Relaxed crystal structures

SrCa2CdS4 (Cmmm), relaxed in r2SCAN:
{"group": "Cmmm", "cell": {"a": 8.046, "b": 11.495, "c": 4.055}, "sites": [["Cd", "2a", 0, 0, 0], ["Sr", "2b", 0.5, 0, 0], ["Ca", "4f", 0.25, 0.25, 0.5], ["S", "4h", 0.2335, 0, 0.5], ["S", "4i", 0, 0.2444, 0]]}

K2CdThS4 (P2/m), relaxed in r2SCAN:
{"group": "P2/m", "cell": {"a": 6.988, "b": 4.136, "c": 7.783, "beta": 108.92}, "sites": [["Cd", "1a", 0, 0, 0], ["Th", "1e", 0.5, 0.5, 0], ["K", "1f", 0, 0.5, 0.5], ["K", "1g", 0.5, 0, 0.5], ["S", "2m", 0.7285, 0, 0.2136], ["S", "2n", 0.2314, 0.5, 0.1981]]}

Tl2CdSiS4 (I-42m), relaxed in r2SCAN:
{"group": "I-42m", "cell": {"a": 7.821, "c": 6.49}, "sites": [["Tl", "4c", 0, 0.5, 0], ["Si", "2a", 0, 0, 0], ["Cd", "2b", 0, 0, 0.5], ["S", "8i", 0.1541, 0.1541, 0.2019]]}

Cu2CdSiS4 (Pc), relaxed in r2SCAN:
{"group": "Pn", "cell": {"a": 7.466, "b": 6.564, "c": 6.259, "beta": 89.76}, "sites": [["Cu", "2a", 0.25, 0.3219, 0], ["Cu", "2a", -0.003, 0.849, -0.0077], ["Cd", "2a", 0.7421, 0.328, 0.0008], ["Si", "2a", 0.4958, 0.8287, -0.0089], ["S", "2a", 0.979, 0.8713, 0.3587], ["S", "2a", 0.514, 0.8361, 0.3323], ["S", "2a", 0.2361, 0.3077, 0.3645], ["S", "2a", 0.7572, 0.3376, 0.4047]]}

MgCdZn2S4 (P-4m2), relaxed in r2SCAN:
{"group": "P-4m2", "cell": {"a": 3.927, "c": 11.255}, "sites": [["Cd", "1a", 0, 0, 0], ["Mg", "1d", 0, 0, 0.5], ["Zn", "2f", 0.5, 0.5, 0.2559], ["S", "2g", 0, 0.5, 0.141], ["S", "2g", 0, 0.5, 0.6283]]}

Cu2CdHfS4 (I-4), relaxed in r2SCAN:
{"group": "I-4", "cell": {"a": 5.504, "c": 11.117}, "sites": [["Cu", "2a", 0, 0, 0], ["Cd", "2b", 0, 0, 0.5], ["Cu", "2c", 0, 0.5, 0.25], ["Hf", "2d", 0, 0.5, 0.75], ["S", "8g", 0.2257, 0.2388, 0.1293]]}

Cu2CdHfS4 (P-42m), relaxed in r2SCAN:
{"group": "P-42m", "cell": {"a": 5.716, "c": 5.488}, "sites": [["Hf", "1a", 0, 0, 0], ["Cu", "2e", 0.5, 0, 0], ["Cd", "1b", 0.5, 0.5, 0.5], ["S", "4n", 0.2497, 0.2497, 0.2259]]}

Cu2CdTiS4 (P-42m), relaxed in r2SCAN:
{"group": "P-42m", "cell": {"a": 5.535, "c": 5.512}, "sites": [["Ti", "1a", 0, 0, 0], ["Cu", "2e", 0.5, 0, 0], ["Cd", "1b", 0.5, 0.5, 0.5], ["S", "4n", 0.2406, 0.2406, 0.2274]]}

Cu2CdTiS4 (I-4), relaxed in r2SCAN:
{"group": "I-4", "cell": {"a": 5.447, "c": 10.838}, "sites": [["Cu", "2a", 0, 0, 0], ["Cd", "2b", 0, 0, 0.5], ["Cu", "2c", 0, 0.5, 0.25], ["Ti", "2d", 0, 0.5, 0.75], ["S", "8g", 0.2326, 0.2295, 0.1335]]}
